Relaxed structures from a DFT study of the etch step (*Si)3SiH + MeOH(g) → (*Si)3Si(OCH3) + H2(g) (MeOH replacing H) on Si(111), with one H on each top Si atom

They can include metastable forms and reference structures, such as a clean host or a free molecule. Learned potentials proposed many of the starting structures, and made any amorphous part.

A slab (CH22OSi54), relaxed in r2SCAN+rVV10 with the first 27 atoms held:
78
Lattice="11.531 0 0 -5.7655 9.9861 0 0 0 27.5" pbc="T T F"
H 1.922 1.11 6
H 5.765 1.11 6
H 9.609 1.11 6
H 0 4.438 6
H 3.844 4.438 6
H 7.687 4.438 6
H -1.922 7.767 6
H 1.922 7.767 6
H 5.766 7.767 6
Si 1.922 1.11 7.496
Si 5.765 1.11 7.496
Si 9.609 1.11 7.496
Si 0 4.438 7.496
Si 3.844 4.438 7.496
Si 7.687 4.438 7.496
Si -1.922 7.767 7.496
Si 1.922 7.767 7.496
Si 5.766 7.767 7.496
Si 0 0 8.28
Si 3.844 0 8.28
Si 7.687 0 8.28
Si -1.922 3.329 8.28
Si 1.922 3.329 8.28
Si 5.766 3.329 8.28
Si -3.844 6.657 8.28
Si 0 6.657 8.28
Si 3.844 6.657 8.28
Si 0 -0.001 10.629
Si 3.843 0 10.629
Si 7.689 0.002 10.631
Si 1.922 3.328 10.629
Si 5.767 3.33 10.632
Si 9.608 3.327 10.631
Si 0.001 6.655 10.625
Si 3.846 6.656 10.63
Si 7.686 6.656 10.63
Si 0.001 2.218 11.416
Si 3.845 2.219 11.415
Si 7.687 2.219 11.428
Si -1.92 5.548 11.409
Si 1.923 5.547 11.412
Si 5.766 5.547 11.424
Si -3.843 8.875 11.416
Si 0.001 8.874 11.407
Si 3.844 8.875 11.415
Si 0.002 2.219 13.767
Si 3.841 2.222 13.766
Si 7.691 2.224 13.787
Si -1.92 5.545 13.756
Si 1.923 5.545 13.762
Si 5.768 5.545 13.779
Si -3.843 8.874 13.768
Si 0.001 8.865 13.754
Si 3.846 8.873 13.766
Si 1.923 1.107 14.528
Si 5.762 1.097 14.511
Si 9.615 1.104 14.531
Si 0.001 4.439 14.526
Si 3.842 4.44 14.536
Si 7.696 4.447 14.542
Si -1.92 7.761 14.523
Si 1.924 7.763 14.525
Si 5.767 7.766 14.534
H 5.74 1.045 16.009
H 1.927 1.109 16.025
H 9.63 1.095 16.027
H -0.001 4.442 16.021
H 3.817 4.443 16.028
H 7.728 4.48 16.032
H -1.913 7.76 16.019
H 1.917 7.764 16.021
H 5.765 7.776 16.028
H 5.263 2.719 17.117
H 7.572 2.289 17.37
O 5.785 3.359 17.61
C 6.907 2.677 18.152
H 7.461 3.403 18.745
H 6.608 1.849 18.803

A slab (CH22OSi54), relaxed in r2SCAN+rVV10 with the first 27 atoms held:
78
Lattice="11.531 0 0 -5.7655 9.9861 0 0 0 27.5" pbc="T T F"
H 1.922 1.11 6
H 5.765 1.11 6
H 9.609 1.11 6
H 0 4.438 6
H 3.844 4.438 6
H 7.687 4.438 6
H -1.922 7.767 6
H 1.922 7.767 6
H 5.766 7.767 6
Si 1.922 1.11 7.496
Si 5.765 1.11 7.496
Si 9.609 1.11 7.496
Si 0 4.438 7.496
Si 3.844 4.438 7.496
Si 7.687 4.438 7.496
Si -1.922 7.767 7.496
Si 1.922 7.767 7.496
Si 5.766 7.767 7.496
Si 0 0 8.28
Si 3.844 0 8.28
Si 7.687 0 8.28
Si -1.922 3.329 8.28
Si 1.922 3.329 8.28
Si 5.766 3.329 8.28
Si -3.844 6.657 8.28
Si 0 6.657 8.28
Si 3.844 6.657 8.28
Si 0.001 0 10.627
Si 3.844 0 10.629
Si 7.687 0 10.629
Si -1.922 3.329 10.628
Si 1.921 3.334 10.632
Si 5.766 3.328 10.628
Si -3.842 6.66 10.627
Si 0.004 6.655 10.632
Si 3.838 6.655 10.631
Si 0.001 2.218 11.411
Si 3.843 2.219 11.413
Si 7.688 2.219 11.415
Si -1.922 5.549 11.412
Si 1.922 5.547 11.444
Si 5.768 5.55 11.406
Si -3.843 8.878 11.418
Si 0 8.876 11.416
Si 3.845 8.876 11.411
Si -0.002 2.221 13.759
Si 3.845 2.218 13.764
Si 7.688 2.219 13.767
Si -1.921 5.547 13.76
Si 1.918 5.546 13.809
Si 5.771 5.549 13.752
Si -3.841 8.878 13.771
Si 0.001 8.876 13.768
Si 3.842 8.876 13.759
Si 1.92 1.115 14.527
Si 5.766 1.109 14.528
Si 9.612 1.108 14.524
Si -0.013 4.431 14.542
Si 3.859 4.436 14.525
Si 7.689 4.44 14.522
Si -1.92 7.764 14.531
Si 1.924 7.776 14.539
Si 5.765 7.766 14.521
H 1.92 1.122 16.024
H 5.763 1.111 16.024
H 9.615 1.105 16.02
H -0.073 4.4 16.03
H 3.928 4.419 16.018
H 7.683 4.446 16.019
H -1.92 7.761 16.026
H 1.932 7.829 16.032
H 5.756 7.756 16.018
O 1.844 5.501 17.514
H 2.682 5.97 17.558
H 2.769 3.661 17.897
H 1.021 3.767 18.159
C 1.962 4.303 18.269
H 2.126 4.505 19.332

A slab (CH22OSi54), relaxed in r2SCAN+rVV10 with the first 27 atoms held:
78
Lattice="11.531 0 0 -5.7655 9.9861 0 0 0 27.5" pbc="T T F"
H 1.922 1.11 6
H 5.765 1.11 6
H 9.609 1.11 6
H 0 4.438 6
H 3.844 4.438 6
H 7.687 4.438 6
H -1.922 7.767 6
H 1.922 7.767 6
H 5.766 7.767 6
Si 1.922 1.11 7.496
Si 5.765 1.11 7.496
Si 9.609 1.11 7.496
Si 0 4.438 7.496
Si 3.844 4.438 7.496
Si 7.687 4.438 7.496
Si -1.922 7.767 7.496
Si 1.922 7.767 7.496
Si 5.766 7.767 7.496
Si 0 0 8.28
Si 3.844 0 8.28
Si 7.687 0 8.28
Si -1.922 3.329 8.28
Si 1.922 3.329 8.28
Si 5.766 3.329 8.28
Si -3.844 6.657 8.28
Si 0 6.657 8.28
Si 3.844 6.657 8.28
Si 0.001 0.001 10.629
Si 3.845 0.001 10.629
Si 7.685 0 10.626
Si -1.921 3.328 10.629
Si 1.923 3.328 10.629
Si 5.766 3.332 10.632
Si 0 6.657 10.628
Si 3.847 6.654 10.631
Si 7.686 6.655 10.632
Si 0.001 2.219 11.416
Si 3.845 2.219 11.418
Si 7.688 2.218 11.413
Si -1.92 5.548 11.415
Si 1.923 5.547 11.413
Si 5.768 5.548 11.435
Si -3.842 8.876 11.414
Si 0.001 8.875 11.415
Si 3.843 8.876 11.406
Si 0.002 2.219 13.768
Si 3.846 2.219 13.769
Si 7.688 2.217 13.761
Si -1.921 5.543 13.765
Si 1.924 5.545 13.762
Si 5.77 5.541 13.797
Si -3.838 8.879 13.766
Si 0.001 8.877 13.766
Si 3.839 8.879 13.753
Si 1.925 1.11 14.531
Si 5.769 1.109 14.531
Si 9.61 1.108 14.524
Si 0.003 4.438 14.528
Si 3.839 4.434 14.541
Si 7.7 4.428 14.541
Si -1.918 7.763 14.526
Si 1.924 7.764 14.523
Si 5.762 7.777 14.513
H 1.923 1.106 16.026
H 5.771 1.105 16.025
H 9.609 1.098 16.02
H 0.003 4.44 16.024
H 3.81 4.426 16.034
H 7.732 4.395 16.031
H -1.914 7.766 16.023
H 1.934 7.765 16.02
H 5.741 7.834 16.011
H 5.265 6.198 17.194
H 7.563 6.635 17.362
O 5.8 5.541 17.65
C 6.951 6.197 18.16
H 7.545 5.441 18.671
H 6.692 6.982 18.878

A slab (CH22OSi54), relaxed in r2SCAN+rVV10 with the first 27 atoms held:
78
Lattice="11.531 0 0 -5.7655 9.9861 0 0 0 27.5" pbc="T T F"
H 1.922 1.11 6
H 5.765 1.11 6
H 9.609 1.11 6
H 0 4.438 6
H 3.844 4.438 6
H 7.687 4.438 6
H -1.922 7.767 6
H 1.922 7.767 6
H 5.766 7.767 6
Si 1.922 1.11 7.496
Si 5.765 1.11 7.496
Si 9.609 1.11 7.496
Si 0 4.438 7.496
Si 3.844 4.438 7.496
Si 7.687 4.438 7.496
Si -1.922 7.767 7.496
Si 1.922 7.767 7.496
Si 5.766 7.767 7.496
Si 0 0 8.28
Si 3.844 0 8.28
Si 7.687 0 8.28
Si -1.922 3.329 8.28
Si 1.922 3.329 8.28
Si 5.766 3.329 8.28
Si -3.844 6.657 8.28
Si 0 6.657 8.28
Si 3.844 6.657 8.28
Si 3.844 0.003 10.622
Si 7.691 -0.001 10.63
Si 11.528 -0.001 10.631
Si -1.921 3.329 10.629
Si 1.921 3.331 10.63
Si 5.767 3.329 10.629
Si -3.843 6.656 10.629
Si 0.002 6.656 10.629
Si 3.842 6.658 10.633
Si 0.001 2.219 11.416
Si 3.844 2.219 11.41
Si 7.689 2.219 11.417
Si -1.92 5.548 11.416
Si 1.923 5.548 11.428
Si 5.765 5.548 11.418
Si -3.841 8.878 11.404
Si -0.001 8.878 11.402
Si 3.844 8.874 11.432
Si 0.001 8.879 13.745
Si 0.002 2.22 13.768
Si 3.846 2.22 13.758
Si 7.688 2.218 13.769
Si -1.918 5.547 13.768
Si 1.924 5.55 13.785
Si 5.765 5.543 13.771
Si -3.834 8.88 13.75
Si 3.839 8.874 13.793
Si 1.927 1.109 14.522
Si 5.764 1.106 14.521
Si 9.612 1.113 14.535
Si 0.001 4.437 14.536
Si 3.844 4.431 14.54
Si 7.691 4.438 14.529
Si -1.916 7.77 14.518
Si 1.905 7.77 14.541
Si 5.783 7.769 14.516
H 1.931 1.102 16.017
H 5.762 1.096 16.017
H 9.613 1.127 16.032
H -0.007 4.432 16.031
H 3.856 4.388 16.032
H 7.689 4.439 16.025
H -1.912 7.782 16.014
H 1.831 7.8 16.027
H 5.857 7.784 16.012
H 4.69 6.505 17.179
H 4.052 8.743 17.41
O 3.787 6.666 17.468
C 3.749 7.94 18.093
H 2.716 8.116 18.39
H 4.381 7.976 18.987

A slab (CH20OSi54), relaxed in r2SCAN+rVV10 with the first 27 atoms held:
76
Lattice="11.531 0 0 -5.7655 9.9861 0 0 0 27.5" pbc="T T F"
H 1.922 1.11 6
H 5.765 1.11 6
H 9.609 1.11 6
H 0 4.438 6
H 3.844 4.438 6
H 7.687 4.438 6
H -1.922 7.767 6
H 1.922 7.767 6
H 5.766 7.767 6
Si 1.922 1.11 7.496
Si 5.765 1.11 7.496
Si 9.609 1.11 7.496
Si 0 4.438 7.496
Si 3.844 4.438 7.496
Si 7.687 4.438 7.496
Si -1.922 7.767 7.496
Si 1.922 7.767 7.496
Si 5.766 7.767 7.496
Si 0 0 8.28
Si 3.844 0 8.28
Si 7.687 0 8.28
Si -1.922 3.329 8.28
Si 1.922 3.329 8.28
Si 5.766 3.329 8.28
Si -3.844 6.657 8.28
Si 0 6.657 8.28
Si 3.844 6.657 8.28
Si 0.001 0.001 10.629
Si 7.688 0.001 10.629
Si -1.922 3.329 10.63
Si 1.921 3.329 10.629
Si 5.767 3.33 10.629
Si 0.002 6.654 10.631
Si 3.844 6.657 10.631
Si 7.685 6.654 10.631
Si -1.922 9.982 10.624
Si 0.001 2.219 11.418
Si 3.845 2.215 11.401
Si 7.688 2.219 11.418
Si -1.922 5.547 11.417
Si 1.927 5.546 11.424
Si 5.762 5.546 11.425
Si -3.843 8.875 11.412
Si 0.001 8.875 11.411
Si 3.845 8.877 11.415
Si 3.846 2.202 13.746
Si 0.003 2.22 13.77
Si 7.686 2.221 13.77
Si -1.924 5.547 13.769
Si 1.929 5.544 13.782
Si 5.754 5.545 13.782
Si -3.84 8.879 13.761
Si -0.001 8.878 13.759
Si 3.845 8.88 13.766
Si 1.925 1.108 14.528
Si 5.766 1.106 14.528
Si 9.61 1.113 14.529
Si -0.001 4.44 14.531
Si 3.842 4.396 14.548
Si 7.685 4.44 14.534
Si -1.92 7.767 14.525
Si 1.92 7.773 14.522
Si 5.772 7.772 14.522
H 1.933 1.103 16.023
H 5.758 1.1 16.022
H 9.611 1.108 16.025
H -0.009 4.436 16.028
H 7.696 4.437 16.03
H -1.919 7.771 16.021
H 1.907 7.803 16.017
H 5.787 7.795 16.019
O 3.845 4.203 16.191
H 4.176 6.134 16.916
C 3.573 5.244 17.121
H 2.515 5.521 17.093
H 3.818 4.873 18.116

A slab (CH20OSi54), relaxed in r2SCAN+rVV10 with the first 27 atoms held:
76
Lattice="11.531 0 0 -5.7655 9.9861 0 0 0 27.5" pbc="T T F"
H 1.922 1.11 6
H 5.765 1.11 6
H 9.609 1.11 6
H 0 4.438 6
H 3.844 4.438 6
H 7.687 4.438 6
H -1.922 7.767 6
H 1.922 7.767 6
H 5.766 7.767 6
Si 1.922 1.11 7.496
Si 5.765 1.11 7.496
Si 9.609 1.11 7.496
Si 0 4.438 7.496
Si 3.844 4.438 7.496
Si 7.687 4.438 7.496
Si -1.922 7.767 7.496
Si 1.922 7.767 7.496
Si 5.766 7.767 7.496
Si 0 0 8.28
Si 3.844 0 8.28
Si 7.687 0 8.28
Si -1.922 3.329 8.28
Si 1.922 3.329 8.28
Si 5.766 3.329 8.28
Si -3.844 6.657 8.28
Si 0 6.657 8.28
Si 3.844 6.657 8.28
Si 3.845 0.003 10.631
Si 7.687 0 10.63
Si 1.922 3.328 10.631
Si 5.765 3.326 10.629
Si 9.608 3.328 10.629
Si -3.84 6.659 10.624
Si 0.003 6.657 10.631
Si 3.842 6.657 10.629
Si 5.765 9.985 10.629
Si 0 2.218 11.416
Si 3.843 2.223 11.425
Si 7.687 2.218 11.418
Si -1.92 5.548 11.411
Si 1.925 5.544 11.424
Si 5.769 5.548 11.401
Si -3.842 8.876 11.411
Si 0.001 8.876 11.418
Si 3.843 8.875 11.418
Si 5.781 5.554 13.746
Si -0.003 2.215 13.767
Si 3.84 2.229 13.783
Si 7.684 2.219 13.77
Si -1.924 5.547 13.76
Si 1.929 5.542 13.782
Si -3.845 8.871 13.76
Si -0.001 8.879 13.77
Si 3.843 8.873 13.77
Si 1.919 1.101 14.522
Si 5.762 1.11 14.535
Si 9.606 1.106 14.529
Si -0.007 4.437 14.522
Si 7.69 4.439 14.528
Si 3.879 4.46 14.548
Si -1.922 7.765 14.525
Si 1.92 7.766 14.532
Si 5.768 7.764 14.528
H 1.907 1.075 16.018
H 5.77 1.102 16.031
H 9.61 1.108 16.025
H -0.038 4.433 16.018
H 7.691 4.449 16.023
H -1.926 7.762 16.021
H 1.919 7.774 16.029
H 5.777 7.759 16.023
O 4.051 4.552 16.191
H 2.552 3.275 16.891
C 3.023 4.237 17.121
H 2.253 5.014 17.125
H 3.476 4.18 18.111

A slab (CH20OSi54), relaxed in r2SCAN+rVV10 with the first 27 atoms held:
76
Lattice="11.531 0 0 -5.7655 9.9861 0 0 0 27.5" pbc="T T F"
H 1.922 1.11 6
H 5.766 1.11 6
H 9.609 1.11 6
H 0 4.438 6
H 3.844 4.438 6
H 7.687 4.438 6
H -1.922 7.767 6
H 1.922 7.767 6
H 5.766 7.767 6
Si 1.922 1.11 7.496
Si 5.766 1.11 7.496
Si 9.609 1.11 7.496
Si 0 4.438 7.496
Si 3.844 4.438 7.496
Si 7.687 4.438 7.496
Si -1.922 7.767 7.496
Si 1.922 7.767 7.496
Si 5.766 7.767 7.496
Si 0 0 8.28
Si 3.844 0 8.28
Si 7.687 0 8.28
Si -1.922 3.329 8.28
Si 1.922 3.329 8.28
Si 5.766 3.329 8.28
Si -3.844 6.658 8.28
Si 0 6.658 8.28
Si 3.844 6.658 8.28
Si 0.001 0 10.63
Si 3.843 0.003 10.631
Si -1.92 3.328 10.629
Si 1.923 3.327 10.629
Si 5.766 3.328 10.631
Si -0.003 6.659 10.624
Si 3.846 6.657 10.629
Si 7.684 6.657 10.631
Si 1.923 9.985 10.629
Si 0.002 2.218 11.418
Si 3.846 2.223 11.424
Si 7.689 2.218 11.415
Si -1.922 5.548 11.41
Si 1.92 5.548 11.401
Si 5.764 5.545 11.424
Si -3.843 8.877 11.418
Si 0 8.876 11.411
Si 3.845 8.876 11.418
Si 1.908 5.555 13.746
Si 0.005 2.219 13.77
Si 3.848 2.23 13.781
Si 7.692 2.215 13.766
Si -1.917 5.547 13.759
Si 5.761 5.543 13.781
Si -3.841 8.879 13.769
Si 0.003 8.872 13.76
Si 3.846 8.873 13.77
Si 1.928 1.111 14.534
Si 5.77 1.101 14.521
Si 9.615 1.107 14.529
Si 0 4.439 14.527
Si 7.697 4.436 14.521
Si 3.812 4.46 14.547
Si -1.919 7.765 14.525
Si 1.922 7.764 14.527
Si 5.771 7.767 14.532
H 1.92 1.103 16.03
H 5.784 1.076 16.018
H 9.611 1.108 16.025
H 0 4.45 16.022
H 7.731 4.432 16.016
H -1.915 7.762 16.021
H 1.914 7.76 16.022
H 5.772 7.775 16.028
O 3.643 4.552 16.19
H 5.101 3.253 16.93
C 4.673 4.242 17.12
H 5.473 4.988 17.076
H 4.233 4.251 18.117

A slab (CH20OSi54), relaxed in r2SCAN+rVV10 with the first 27 atoms held:
76
Lattice="11.531 0 0 -5.7655 9.9861 0 0 0 27.5" pbc="T T F"
H 1.922 1.11 6
H 5.765 1.11 6
H 9.609 1.11 6
H 0 4.438 6
H 3.844 4.438 6
H 7.687 4.438 6
H -1.922 7.767 6
H 1.922 7.767 6
H 5.766 7.767 6
Si 1.922 1.11 7.496
Si 5.765 1.11 7.496
Si 9.609 1.11 7.496
Si 0 4.438 7.496
Si 3.844 4.438 7.496
Si 7.687 4.438 7.496
Si -1.922 7.767 7.496
Si 1.922 7.767 7.496
Si 5.766 7.767 7.496
Si 0 0 8.28
Si 3.844 0 8.28
Si 7.687 0 8.28
Si -1.922 3.329 8.28
Si 1.922 3.329 8.28
Si 5.766 3.329 8.28
Si -3.844 6.657 8.28
Si 0 6.657 8.28
Si 3.844 6.657 8.28
Si 0.001 0.001 10.629
Si 7.687 0.001 10.629
Si -1.922 3.329 10.63
Si 1.921 3.33 10.629
Si 5.767 3.33 10.629
Si 0.002 6.655 10.631
Si 3.844 6.658 10.631
Si 7.685 6.655 10.631
Si -1.922 9.982 10.624
Si 0.001 2.22 11.418
Si 3.845 2.216 11.401
Si 7.688 2.22 11.418
Si -1.922 5.547 11.418
Si 1.926 5.547 11.424
Si 5.761 5.547 11.425
Si -3.843 8.875 11.412
Si 0 8.875 11.411
Si 3.845 8.877 11.415
Si 3.846 2.202 13.745
Si 0.003 2.221 13.77
Si 7.686 2.222 13.771
Si -1.925 5.547 13.769
Si 1.929 5.545 13.782
Si 5.754 5.545 13.783
Si -3.841 8.88 13.761
Si -0.001 8.879 13.76
Si 3.845 8.881 13.766
Si 1.925 1.109 14.528
Si 5.766 1.107 14.528
Si 9.61 1.113 14.529
Si -0.002 4.441 14.532
Si 3.841 4.396 14.548
Si 7.684 4.441 14.535
Si -1.921 7.768 14.525
Si 1.92 7.774 14.522
Si 5.771 7.773 14.523
H 1.934 1.104 16.023
H 5.757 1.102 16.023
H 9.611 1.108 16.025
H -0.01 4.437 16.028
H 7.696 4.438 16.03
H -1.92 7.772 16.021
H 1.908 7.805 16.018
H 5.785 7.796 16.019
O 3.844 4.2 16.191
H 4.206 6.118 16.934
C 3.579 5.24 17.123
H 2.528 5.541 17.08
H 3.799 4.857 18.119
